Relaxed surfaces of Na2ZnTiS4 (I-4)

Miller indices refer to the conventional cell with roughly a = 6.4 Å, c = 9.0 Å. A slab's termination, or an adsorbate's site, needn't be the most stable one. Unless it was free, the lattice is the bulk crystal's, which may come from another functional.

A (001) slab (12 Na, 24 S, 6 Ti and 6 Zn atoms), relaxed in r2SCAN with the first 20 atoms held:
48
Lattice="8.7827 0 0 0 8.7827 0 0 0 29.7091" pbc="T T F"
Zn 2.196 2.196 12.373
Na 6.587 2.196 12.373
Na 2.196 6.587 12.373
Zn 6.587 6.587 12.373
S 4.137 1.892 13.63
S 0.255 2.499 13.63
S 8.528 6.284 13.63
S 4.646 6.89 13.63
Na 0 0 14.855
Ti 4.391 0 14.855
Ti 0 4.391 14.855
Na 4.391 4.391 14.855
S 6.284 0.255 16.079
S 6.89 4.137 16.079
S 1.892 4.646 16.079
S 2.499 8.528 16.079
Na 2.196 2.196 17.336
Zn 6.587 2.196 17.336
Zn 2.196 6.587 17.336
Na 6.587 6.587 17.336
S 4.749 2.982 8.379
S 8.345 1.731 8.635
S 0.226 6.904 8.581
S 4.342 6.63 8.741
Na 5.694 0.421 8.77
Na 2.224 2.22 8.776
Zn 2.313 7.216 9.237
Na 8.422 4.367 9.683
Ti 4.391 4.576 9.821
Ti 8.736 8.76 9.892
S 2.033 0.22 10.914
S 2.383 4.122 10.937
S 6.194 4.618 11.225
S 6.916 8.549 11.214
S 8.59 1.78 18.462
S 4.186 6.337 18.471
S 0.289 6.825 18.706
S 4.653 2.55 18.757
Na 8.485 4.239 19.434
Ti 0.312 0.037 19.86
Ti 4.452 4.585 19.862
Zn 2.972 2.197 20.471
Na 5.122 7.871 20.618
S 2.424 0.122 20.826
S 2.478 4.285 21.049
S 6.262 5.047 21.021
S 7.619 8.681 21.446
Na 8.745 6.231 21.83
